Relaxed surfaces of Ga2SiO5 (Pnnm)

Miller indices refer to the conventional cell with roughly a = 8.0 Å, b = 8.1 Å, c = 5.7 Å. A slab's termination, or an adsorbate's site, needn't be the most stable one. Unless it was free, the lattice is the bulk crystal's, which may come from another functional.

A (110) slab with OH added as an adsorbate (16 Ga, 1 H, 41 O and 8 Si atoms, net moment 1 μB), relaxed in r2SCAN with the first 51 atoms held:
66
Lattice="5.7427 0 0 0 11.3875 0 0 0 26.8232" pbc="T T F"
O 1.318 0.361 5.887
O 4.425 0.361 5.887
O 0 9.448 6.492
Si 0 11.093 6.516
Ga 2.871 0.901 6.595
O 2.871 2.571 7.428
Ga 0 8.51 8.01
O 0 0.05 8.213
O 2.871 0.034 8.248
O 0 6.696 8.512
O 2.871 6.814 8.904
O 1.504 9.13 8.94
O 4.238 9.13 8.94
Si 2.871 2.684 9.016
Ga 1.393 5.615 9.32
Ga 4.349 5.615 9.32
O 2.871 4.345 9.351
Si 2.871 8.405 9.378
Ga 1.461 11.258 9.41
Ga 4.282 11.258 9.41
O 0 4.364 9.455
O 1.544 2.01 9.781
O 4.198 2.01 9.781
Ga 0 2.758 10.533
O 0 10.867 10.707
O 2.871 11.009 10.711
O 2.871 8.352 11.003
O 1.319 6.08 11.255
O 4.423 6.08 11.255
O 0 3.869 12.096
Si 0 5.484 12.054
Ga 2.871 6.851 12.146
O 0 1.53 12.227
Ga 2.871 9.936 12.177
Si 0 11.302 12.269
O 1.319 10.707 13.068
O 4.423 10.707 13.068
O 2.871 8.434 13.32
O 2.871 5.778 13.613
O 0 5.919 13.617
Ga 0 2.641 13.791
O 1.544 3.39 14.542
O 4.198 3.39 14.542
O 0 1.035 14.868
Ga 1.461 5.528 14.913
Ga 4.282 5.528 14.913
Si 2.871 8.382 14.945
O 2.871 1.054 14.972
Ga 1.393 11.172 15.003
Ga 4.349 11.172 15.003
Si 2.871 2.715 15.307
O 1.505 7.612 15.38
O 4.251 7.675 15.416
O 2.855 9.972 15.412
O 5.721 10.1 15.749
O 0.001 5.277 16.121
O 2.876 5.34 16.088
Ga 0.071 8.332 16.398
O 2.827 2.792 16.9
Ga 2.844 4.443 17.715
Si 5.696 5.565 17.797
O 5.401 7.201 17.847
O 1.179 8.857 17.945
H 1.803 8.176 18.239
O 1.343 5.122 18.446
O 4.437 4.833 18.453

A (110) slab with OH added as an adsorbate (16 Ga, 1 H, 41 O and 8 Si atoms, net moment 1 μB), relaxed in r2SCAN with the first 51 atoms held:
66
Lattice="5.7427 0 0 0 11.3875 0 0 0 26.8232" pbc="T T F"
O 1.318 0.361 5.887
O 4.425 0.361 5.887
O 0 9.448 6.492
Si 0 11.093 6.516
Ga 2.871 0.901 6.595
O 2.871 2.571 7.428
Ga 0 8.51 8.01
O 0 0.05 8.213
O 2.871 0.034 8.248
O 0 6.696 8.512
O 2.871 6.814 8.904
O 1.504 9.13 8.94
O 4.238 9.13 8.94
Si 2.871 2.684 9.016
Ga 1.393 5.615 9.32
Ga 4.349 5.615 9.32
O 2.871 4.345 9.351
Si 2.871 8.405 9.378
Ga 1.461 11.258 9.41
Ga 4.282 11.258 9.41
O 0 4.364 9.455
O 1.544 2.01 9.781
O 4.198 2.01 9.781
Ga 0 2.758 10.533
O 0 10.867 10.707
O 2.871 11.009 10.711
O 2.871 8.352 11.003
O 1.319 6.08 11.255
O 4.423 6.08 11.255
O 0 3.869 12.096
Si 0 5.484 12.054
Ga 2.871 6.851 12.146
O 0 1.53 12.227
Ga 2.871 9.936 12.177
Si 0 11.302 12.269
O 1.319 10.707 13.068
O 4.423 10.707 13.068
O 2.871 8.434 13.32
O 2.871 5.778 13.613
O 0 5.919 13.617
Ga 0 2.641 13.791
O 1.544 3.39 14.542
O 4.198 3.39 14.542
O 0 1.035 14.868
Ga 1.461 5.528 14.913
Ga 4.282 5.528 14.913
Si 2.871 8.382 14.945
O 2.871 1.054 14.972
Ga 1.393 11.172 15.003
Ga 4.349 11.172 15.003
Si 2.871 2.715 15.307
O 1.525 7.608 15.389
O 4.228 7.628 15.394
O 2.864 9.96 15.396
O 0.037 10.033 15.729
O 0 5.324 16.113
O 2.872 5.286 16.068
Ga 0.012 8.262 16.292
O 2.935 2.783 16.918
O 4.05 0.322 17.139
H 3.867 1.295 17.276
Ga 2.887 4.497 17.743
Si 0.01 5.681 17.801
O 0.015 7.321 17.817
O 1.32 5.004 18.434
O 4.442 5.018 18.447

A (110) slab with OH added as an adsorbate (16 Ga, 1 H, 41 O and 8 Si atoms, net moment 1 μB), relaxed in r2SCAN with the first 51 atoms held:
66
Lattice="5.7427 0 0 0 11.3875 0 0 0 26.8232" pbc="T T F"
O 1.318 0.361 5.887
O 4.425 0.361 5.887
O 0 9.448 6.492
Si 0 11.093 6.516
Ga 2.871 0.901 6.595
O 2.871 2.571 7.428
Ga 0 8.51 8.01
O 0 0.05 8.213
O 2.871 0.034 8.248
O 0 6.696 8.512
O 2.871 6.814 8.904
O 1.504 9.13 8.94
O 4.238 9.13 8.94
Si 2.871 2.684 9.016
Ga 1.393 5.615 9.32
Ga 4.349 5.615 9.32
O 2.871 4.345 9.351
Si 2.871 8.405 9.378
Ga 1.461 11.258 9.41
Ga 4.282 11.258 9.41
O 0 4.364 9.455
O 1.544 2.01 9.781
O 4.198 2.01 9.781
Ga 0 2.758 10.533
O 0 10.867 10.707
O 2.871 11.009 10.711
O 2.871 8.352 11.003
O 1.319 6.08 11.255
O 4.423 6.08 11.255
O 0 3.869 12.096
Si 0 5.484 12.054
Ga 2.871 6.851 12.146
O 0 1.53 12.227
Ga 2.871 9.936 12.177
Si 0 11.302 12.269
O 1.319 10.707 13.068
O 4.423 10.707 13.068
O 2.871 8.434 13.32
O 2.871 5.778 13.613
O 0 5.919 13.617
Ga 0 2.641 13.791
O 1.544 3.39 14.542
O 4.198 3.39 14.542
O 0 1.035 14.868
Ga 1.461 5.528 14.913
Ga 4.282 5.528 14.913
Si 2.871 8.382 14.945
O 2.871 1.054 14.972
Ga 1.393 11.172 15.003
Ga 4.349 11.172 15.003
Si 2.871 2.715 15.307
O 1.499 7.616 15.37
O 4.251 7.672 15.423
O 2.855 9.973 15.407
O 5.718 10.103 15.75
O 0.002 5.271 16.121
O 2.875 5.336 16.087
Ga 0.069 8.327 16.393
O 2.841 2.785 16.901
Ga 2.848 4.44 17.712
Si 5.711 5.539 17.799
O 5.463 7.183 17.866
O 1.297 8.777 17.86
O 4.43 4.847 18.458
O 1.325 5.03 18.46
H 0.848 8.97 18.693

A (110) slab (16 Ga, 40 O and 8 Si atoms), relaxed in HSE06+D4 with the first 51 atoms held:
64
Lattice="5.7427 0 0 0 11.3875 0 0 0 26.8232" pbc="T T F"
O 1.318 0.361 5.887
O 4.425 0.361 5.887
O 0 9.448 6.492
Si 0 11.093 6.516
Ga 2.871 0.901 6.595
O 2.871 2.571 7.428
Ga 0 8.51 8.01
O 0 0.05 8.213
O 2.871 0.034 8.248
O 0 6.696 8.512
O 2.871 6.814 8.904
O 1.504 9.13 8.94
O 4.238 9.13 8.94
Si 2.871 2.684 9.016
Ga 1.393 5.615 9.32
Ga 4.349 5.615 9.32
O 2.871 4.345 9.351
Si 2.871 8.405 9.378
Ga 1.461 11.258 9.41
Ga 4.282 11.258 9.41
O 0 4.364 9.455
O 1.544 2.01 9.781
O 4.198 2.01 9.781
Ga 0 2.758 10.533
O 0 10.867 10.707
O 2.871 11.009 10.711
O 2.871 8.352 11.003
O 1.319 6.08 11.255
O 4.423 6.08 11.255
O 0 3.869 12.096
Si 0 5.484 12.054
Ga 2.871 6.851 12.146
O 0 1.53 12.227
Ga 2.871 9.936 12.177
Si 0 11.302 12.269
O 1.319 10.707 13.068
O 4.423 10.707 13.068
O 2.871 8.434 13.32
O 2.871 5.778 13.613
O 0 5.919 13.617
Ga 0 2.641 13.791
O 1.544 3.39 14.542
O 4.198 3.39 14.542
O 0 1.035 14.868
Ga 1.461 5.528 14.913
Ga 4.282 5.528 14.913
Si 2.871 8.382 14.945
O 2.871 1.054 14.972
Ga 1.393 11.172 15.003
Ga 4.349 11.172 15.003
Si 2.871 2.715 15.307
O 1.506 7.657 15.376
O 4.236 7.657 15.376
O 2.871 9.973 15.415
O 0 10.092 15.802
O 0 5.352 16.1
O 2.871 5.362 16.065
Ga 0 8.277 16.294
O 2.871 2.83 16.891
Ga 2.871 4.502 17.715
Si 0 5.697 17.791
O 0 7.341 17.81
O 1.317 5.043 18.418
O 4.426 5.043 18.418

A (110) slab with OH added as an adsorbate (16 Ga, 1 H, 41 O and 8 Si atoms, net moment 1 μB), relaxed in HSE06+D4 with the first 51 atoms held:
66
Lattice="5.7427 0 0 0 11.3875 0 0 0 26.8232" pbc="T T F"
O 1.318 0.361 5.887
O 4.425 0.361 5.887
O 0 9.448 6.492
Si 0 11.093 6.516
Ga 2.871 0.901 6.595
O 2.871 2.571 7.428
Ga 0 8.51 8.01
O 0 0.05 8.213
O 2.871 0.034 8.248
O 0 6.696 8.512
O 2.871 6.814 8.904
O 1.504 9.13 8.94
O 4.238 9.13 8.94
Si 2.871 2.684 9.016
Ga 1.393 5.615 9.32
Ga 4.349 5.615 9.32
O 2.871 4.345 9.351
Si 2.871 8.405 9.378
Ga 1.461 11.258 9.41
Ga 4.282 11.258 9.41
O 0 4.364 9.455
O 1.544 2.01 9.781
O 4.198 2.01 9.781
Ga 0 2.758 10.533
O 0 10.867 10.707
O 2.871 11.009 10.711
O 2.871 8.352 11.003
O 1.319 6.08 11.255
O 4.423 6.08 11.255
O 0 3.869 12.096
Si 0 5.484 12.054
Ga 2.871 6.851 12.146
O 0 1.53 12.227
Ga 2.871 9.936 12.177
Si 0 11.302 12.269
O 1.319 10.707 13.068
O 4.423 10.707 13.068
O 2.871 8.434 13.32
O 2.871 5.778 13.613
O 0 5.919 13.617
Ga 0 2.641 13.791
O 1.544 3.39 14.542
O 4.198 3.39 14.542
O 0 1.035 14.868
Ga 1.461 5.528 14.913
Ga 4.282 5.528 14.913
Si 2.871 8.382 14.945
O 2.871 1.054 14.972
Ga 1.393 11.172 15.003
Ga 4.349 11.172 15.003
Si 2.871 2.715 15.307
O 1.528 7.61 15.384
O 4.224 7.627 15.388
O 2.868 9.96 15.403
O 0.035 10.032 15.709
O 0.001 5.328 16.101
O 2.872 5.279 16.057
Ga 0.01 8.263 16.269
O 2.937 2.776 16.915
O 4.175 0.382 17.219
H 3.817 1.317 17.275
Ga 2.887 4.496 17.729
Si 0.011 5.685 17.782
O 0.017 7.321 17.792
O 1.319 5.006 18.411
O 4.443 5.024 18.424

A (110) slab with OH added as an adsorbate (16 Ga, 1 H, 41 O and 8 Si atoms, net moment 1 μB), relaxed in HSE06+D4 with the first 51 atoms held:
66
Lattice="5.7427 0 0 0 11.3875 0 0 0 26.8232" pbc="T T F"
O 1.318 0.361 5.887
O 4.425 0.361 5.887
O 0 9.448 6.492
Si 0 11.093 6.516
Ga 2.871 0.901 6.595
O 2.871 2.571 7.428
Ga 0 8.51 8.01
O 0 0.05 8.213
O 2.871 0.034 8.248
O 0 6.696 8.512
O 2.871 6.814 8.904
O 1.504 9.13 8.94
O 4.238 9.13 8.94
Si 2.871 2.684 9.016
Ga 1.393 5.615 9.32
Ga 4.349 5.615 9.32
O 2.871 4.345 9.351
Si 2.871 8.405 9.378
Ga 1.461 11.258 9.41
Ga 4.282 11.258 9.41
O 0 4.364 9.455
O 1.544 2.01 9.781
O 4.198 2.01 9.781
Ga 0 2.758 10.533
O 0 10.867 10.707
O 2.871 11.009 10.711
O 2.871 8.352 11.003
O 1.319 6.08 11.255
O 4.423 6.08 11.255
O 0 3.869 12.096
Si 0 5.484 12.054
Ga 2.871 6.851 12.146
O 0 1.53 12.227
Ga 2.871 9.936 12.177
Si 0 11.302 12.269
O 1.319 10.707 13.068
O 4.423 10.707 13.068
O 2.871 8.434 13.32
O 2.871 5.778 13.613
O 0 5.919 13.617
Ga 0 2.641 13.791
O 1.544 3.39 14.542
O 4.198 3.39 14.542
O 0 1.035 14.868
Ga 1.461 5.528 14.913
Ga 4.282 5.528 14.913
Si 2.871 8.382 14.945
O 2.871 1.054 14.972
Ga 1.393 11.172 15.003
Ga 4.349 11.172 15.003
Si 2.871 2.715 15.307
O 1.501 7.621 15.361
O 4.247 7.673 15.411
O 2.856 9.973 15.403
O 5.721 10.104 15.751
O 0.001 5.287 16.109
O 2.875 5.339 16.076
Ga 0.062 8.322 16.357
O 2.841 2.794 16.895
Ga 2.853 4.453 17.703
Si 5.712 5.56 17.786
O 5.485 7.208 17.837
O 1.306 8.731 17.872
O 4.436 4.862 18.436
O 1.328 5.047 18.436
H 0.864 8.919 18.708
